Relaxed point defects in Mo4V2O17 (P-1)

Each is one defect in a periodic cell, named by the atoms that it adds and removes. Nearby atoms may have rearranged, and its site needn't be the most stable one. Unless it was free, the lattice is the bulk crystal's, which may come from another functional.

One interstitial Cu atom (CuMo16O68V8, net moment 1 μB), relaxed in r2SCAN with the lattice free:
93
Lattice="0.0123 -0.0725 8.2164 -0.687 7.34 4.1314 -20.6877 -0.112 4.1131" pbc="T T T"
Mo -15.22 0.553 3.74
V -9.433 2.806 3.655
Mo -2.166 3.564 3.768
O -13.244 0.432 4.021
O -9.647 0.91 4.024
O -7.784 3.012 4.029
O -16.989 0.44 4.141
O -5.892 1.207 4.116
O -1.836 1.675 4.094
O -5.987 4.923 4.122
O -2.545 5.327 4.103
O -4.026 3.131 4.183
O -11.425 2.606 4.257
Mo -18.868 -0.05 4.447
V -11.595 0.582 4.387
Mo -5.83 2.976 4.461
O -11.623 0.675 6.048
O -18.893 -0.027 6.145
O -15.059 0.455 6.146
O -11.951 4.434 6.082
Cu -11.596 2.566 6.212
O -5.907 3.028 6.159
O -2.109 3.509 6.161
O -19.144 3.675 6.165
O -15.466 4.15 6.159
O -6.226 6.702 6.18
O -2.466 7.193 6.187
O -9.408 2.776 6.322
O -9.735 6.406 6.259
Mo -15.163 0.509 7.845
V -9.734 6.435 7.842
V -9.345 2.785 7.939
Mo -2.127 3.535 7.858
Mo -15.526 4.182 7.859
Mo -2.501 7.21 7.884
O -16.966 0.377 8.11
O -9.649 0.909 8.238
O -5.863 1.18 8.232
O -1.818 1.637 8.188
O -19.15 1.813 8.23
O -15.069 2.282 8.172
O -11.526 2.556 8.159
O -3.983 3.08 8.188
O -21.016 3.724 8.193
O -17.268 3.707 8.185
O -5.924 4.884 8.249
O -2.532 5.289 8.201
O -19.121 5.545 8.238
O -15.761 5.947 8.194
O -21.352 7.019 8.182
O -4.399 7.113 8.199
O -13.234 0.425 8.304
O -7.715 3.01 8.284
O -13.609 4.369 8.271
O -10.033 4.53 8.251
O -11.701 6.233 8.286
O -8.067 6.479 8.259
Mo -18.821 -0.082 8.552
Mo -5.755 2.944 8.582
Mo -19.174 3.616 8.558
Mo -6.147 6.65 8.583
V -11.584 0.674 8.708
V -11.946 4.386 8.708
O -18.75 -0.036 10.248
O -15.233 0.439 10.256
O -11.554 0.735 10.297
O -9.499 2.726 10.279
O -5.748 2.992 10.281
O -2.195 3.452 10.288
O -19.162 3.644 10.256
O -15.516 4.097 10.257
O -11.934 4.316 10.296
O -9.785 6.495 10.345
O -6.136 6.694 10.282
O -2.572 7.144 10.289
V -9.746 6.439 11.927
Mo -15.538 4.13 11.956
Mo -2.524 7.171 11.985
O -10.025 4.534 12.231
O -19.169 1.778 12.338
O -15.042 2.249 12.311
O -17.265 3.643 12.309
O -13.601 4.357 12.29
O -15.748 5.888 12.308
O -8.074 6.49 12.308
O -21.006 3.7 12.356
O -19.108 5.496 12.351
O -11.697 6.264 12.413
O -21.336 6.992 12.399
O -4.397 7.064 12.397
V -11.944 4.477 12.643
Mo -19.162 3.578 12.685
Mo -6.166 6.611 12.698
